Relaxed crystal structures

Pb3(BO3)2 (C2/m), relaxed in vdW-DF3-opt2:
{"group": "C2/m", "cell": {"a": 6.318, "b": 5.437, "c": 9.696, "beta": 93.72}, "sites": [["Pb", "2a", 0, 0, 0], ["Pb", "4i", 0.2303, 0, 0.3554], ["B", "4i", 0.3171, 0, 0.7703], ["O", "4i", 0.4072, 0, 0.6423], ["O", "8j", 0.2387, 0.28, 0.1701]]}

Pb3(PO4)2 (C2/c), relaxed in vdW-DF3-opt2:
{"group": "C2/c", "cell": {"a": 13.825, "b": 5.722, "c": 9.4, "beta": 102.69}, "sites": [["Pb", "4e", 0, 0.2912, 0.25], ["Pb", "8f", 0.3162, 0.3094, 0.3503], ["P", "8f", 0.6034, 0.2477, 0.4479], ["O", "8f", 0.648, 0.0285, 0.3885], ["O", "8f", 0.6351, 0.4711, 0.3732], ["O", "8f", 0.6445, 0.2748, 0.6161], ["O", "8f", 0.4893, 0.2241, 0.4175]]}

PbAl2O4 (Ama2), relaxed in vdW-DF3-opt2:
{"group": "Ama2", "cell": {"a": 8.577, "b": 9.009, "c": 5.152}, "sites": [["Pb", "4b", 0.25, 0.0179, 0.934], ["Al", "8c", 0.0553, 0.3382, -0.0452], ["O", "4a", 0, 0, 0.289], ["O", "8c", 0.0568, 0.1839, 0.7416], ["O", "4b", 0.25, 0.3528, 0.0694]]}

Pb2Cd(BO3)2 (P-3), relaxed in vdW-DF3-opt2:
{"group": "P-3", "cell": {"a": 5.08, "c": 7.826}, "sites": [["Cd", "1a", 0, 0, 0], ["Pb", "2d", "2/3", "1/3", 0.3271], ["B", "2d", "1/3", "2/3", 0.1763], ["O", "6g", 0.3192, 0.3875, 0.179]]}

Pb2Zn(BO3)2 (R-3), relaxed in vdW-DF3-opt2:
{"group": "R-3", "cell": {"a": 4.975, "c": 22.035}, "sites": [["Zn", "3a", 0, 0, 0], ["Pb", "6c", 0, 0, 0.2245], ["B", "6c", 0, 0, 0.3888], ["O", "18f", 0.2964, 0.372, 0.0571]]}

TlPbPO4 (Pnma), relaxed in vdW-DF3-opt2:
{"group": "Pnma", "cell": {"a": 7.69, "b": 5.692, "c": 10.012}, "sites": [["Tl", "4c", 0.6465, 0.25, 0.4199], ["Pb", "4c", 0.9944, 0.25, 0.691], ["P", "4c", 0.199, 0.25, 0.4199], ["O", "4c", -0.0026, 0.25, 0.4414], ["O", "4c", 0.2868, 0.25, 0.5603], ["O", "8d", 0.2526, 0.0255, 0.3404]]}

Pb2Cd(PO4)2 (C2/c), relaxed in r2SCAN+rVV10:
{"group": "C2/c", "cell": {"a": 13.75, "b": 5.318, "c": 9.548, "beta": 104.83}, "sites": [["Cd", "4e", 0, 0.2983, 0.25], ["Pb", "8f", 0.3177, 0.2825, 0.3641], ["P", "8f", 0.5931, 0.2526, 0.4518], ["O", "8f", 0.6553, 0.0368, 0.4111], ["O", "8f", 0.6184, 0.5096, 0.3929], ["O", "8f", 0.6178, 0.2831, 0.6192], ["O", "8f", 0.4823, 0.1843, 0.3885]]}

Pb2Sn(PO4)2 (C2/c), relaxed in vdW-DF3-opt2:
{"group": "C2/c", "cell": {"a": 13.814, "b": 5.653, "c": 9.456, "beta": 102.75}, "sites": [["Sn", "4e", 0, 0.3131, 0.25], ["Pb", "8f", 0.317, 0.3144, 0.353], ["P", "8f", 0.6029, 0.2448, 0.4467], ["O", "8f", 0.6487, 0.0225, 0.3889], ["O", "8f", 0.6366, 0.4727, 0.3778], ["O", "8f", 0.6396, 0.2682, 0.615], ["O", "8f", 0.4888, 0.2132, 0.4073]]}

Pb2Cd(BO3)2 (R-3), relaxed in vdW-DF3-opt2:
{"group": "R-3", "cell": {"a": 5.103, "c": 22.393}, "sites": [["Cd", "3a", 0, 0, 0], ["Pb", "6c", 0, 0, 0.22], ["B", "6c", 0, 0, 0.3947], ["O", "18f", 0.317, 0.3877, 0.0624]]}

Pb2ZnSi2O7 (P-421m), relaxed in vdW-DF3-opt2:
{"group": "P-42_1m", "cell": {"a": 8.055, "c": 5.291}, "sites": [["Pb", "4e", 0.3283, 0.1717, 0.5058], ["Zn", "2a", 0, 0, 0], ["Si", "4e", 0.1422, 0.3578, 0.9527], ["O", "2c", 0.5, 0, 0.1172], ["O", "4e", 0.1574, 0.3426, 0.2562], ["O", "8f", 0.0819, 0.1889, 0.8014]]}

Pb2GeSiO6 (P-31c), relaxed in r2SCAN+rVV10:
{"group": "P-31c", "cell": {"a": 4.894, "c": 14.052}, "sites": [["Pb", "4f", "1/3", "2/3", 0.4095], ["Ge", "2a", 0, 0, 0.25], ["Si", "2d", "2/3", "1/3", 0.25], ["O", "12i", 0.3475, 0.295, 0.3221]]}

Pb2HfGeO6 (R3), relaxed in r2SCAN+rVV10:
{"group": "R3", "cell": {"a": 5.277, "c": 19.563}, "sites": [["Pb", "3a", 0, 0, 0.111], ["Pb", "3a", 0, 0, 0.8837], ["Ge", "3a", 0, 0, 0.3309], ["Hf", "3a", 0, 0, 0.6633], ["O", "9b", 0.0229, 0.381, 0.0521], ["O", "9b", 0.3567, 0.381, 0.9417]]}

PbGeO3 (R-3), relaxed in vdW-DF3-opt2:
{"group": "R-3", "cell": {"a": 5.069, "c": 20.766}, "sites": [["Pb", "6c", 0, 0, 0.1082], ["Ge", "6c", 0, 0, 0.3335], ["O", "18f", 0.3783, 0.0001, 0.0512]]}
